Relaxed surfaces of SiZrSb (I4/mmm)

Miller indices refer to the conventional cell with roughly a = 3.7 Å, c = 17.6 Å. A slab's termination, or an adsorbate's site, needn't be the most stable one. Unless it was free, the lattice is the bulk crystal's, which may come from another functional.

A (001) slab (4 Sb, 4 Si and 4 Zr atoms), relaxed in r2SCAN:
12
Lattice="3.7903 0 0 0 3.7903 0 0 0 30.1462" pbc="T T F"
Sb 0 0 7.446
Zr 1.895 1.895 8.788
Si 1.895 0 10.811
Si 0 1.895 10.811
Zr 1.895 1.895 12.82
Sb 0 0 14.134
Sb 1.895 1.895 16.012
Zr 0 0 17.326
Si 1.895 0 19.335
Si 0 1.895 19.335
Zr 0 0 21.358
Sb 1.895 1.895 22.7

A (116) slab (12 Sb, 12 Si and 12 Zr atoms), relaxed in r2SCAN:
36
Lattice="5.3603 0 0 0 11.7137 0 0 0 27.3455" pbc="T T F"
Sb 0 4.633 7.65
Zr 2.68 4.703 8.68
Si 1.338 7.039 8.75
Si 4.022 7.039 8.75
Sb 2.68 9.833 8.852
Sb 2.68 1.838 9.28
Zr 0 9.256 9.303
Zr 0 2.931 10.349
Si 1.364 5.213 10.959
Si 3.996 5.213 10.959
Zr 2.68 7.557 11.243
Sb 0 11.7 11.17
Sb 0 8.543 12.031
Zr 2.68 1.014 12.128
Si 1.363 3.4 12.773
Si 3.997 3.4 12.773
Zr 0 5.809 13.237
Sb 2.68 9.912 13.192
Zr 0 10.935 14.109
Sb 2.68 6.832 14.154
Si 1.363 1.631 14.572
Si 3.997 1.631 14.572
Zr 2.68 4.017 15.217
Sb 0 8.201 15.314
Zr 2.68 9.187 16.103
Sb 0 5.044 16.175
Si 1.364 11.532 16.386
Si 3.996 11.532 16.386
Zr 0 2.1 16.997
Zr 0 7.488 18.042
Sb 2.68 3.192 18.066
Sb 2.68 6.912 18.494
Si 1.338 9.705 18.596
Si 4.022 9.705 18.596
Zr 2.68 0.328 18.666
Sb 0 0.398 19.695

A (114) slab (10 Sb, 10 Si and 10 Zr atoms), relaxed in r2SCAN:
30
Lattice="5.3603 0 0 2.6801 10.0645 0 0 0 25.3351" pbc="T T F"
Sb 5.382 5.219 7.413
Sb 5.382 0.346 7.599
Si 4.068 7.84 8.026
Si 6.694 7.838 8.028
Zr 2.702 0.053 8.202
Zr 2.702 5.608 8.398
Sb 2.702 2.839 9.5
Zr 5.382 4.058 10.325
Zr 2.702 8.797 10.414
Si 4.059 6.448 10.584
Si 6.705 6.449 10.584
Sb 5.382 9.923 10.996
Sb 5.382 1.458 11.886
Zr 2.702 2.59 12.578
Si 1.362 5.062 12.653
Si 4.042 5.062 12.653
Zr 5.382 7.534 12.728
Sb 2.702 8.665 13.42
Sb 2.702 0.201 14.31
Si 1.379 3.675 14.722
Si 4.025 3.675 14.723
Zr 5.382 1.327 14.892
Zr 2.701 6.066 14.981
Sb 5.382 7.284 15.807
Zr 5.382 4.515 16.908
Zr 2.702 0.006 17.104
Si 1.388 2.284 17.28
Si 4.014 2.285 17.278
Sb 2.702 9.778 17.707
Sb 2.702 4.905 17.893
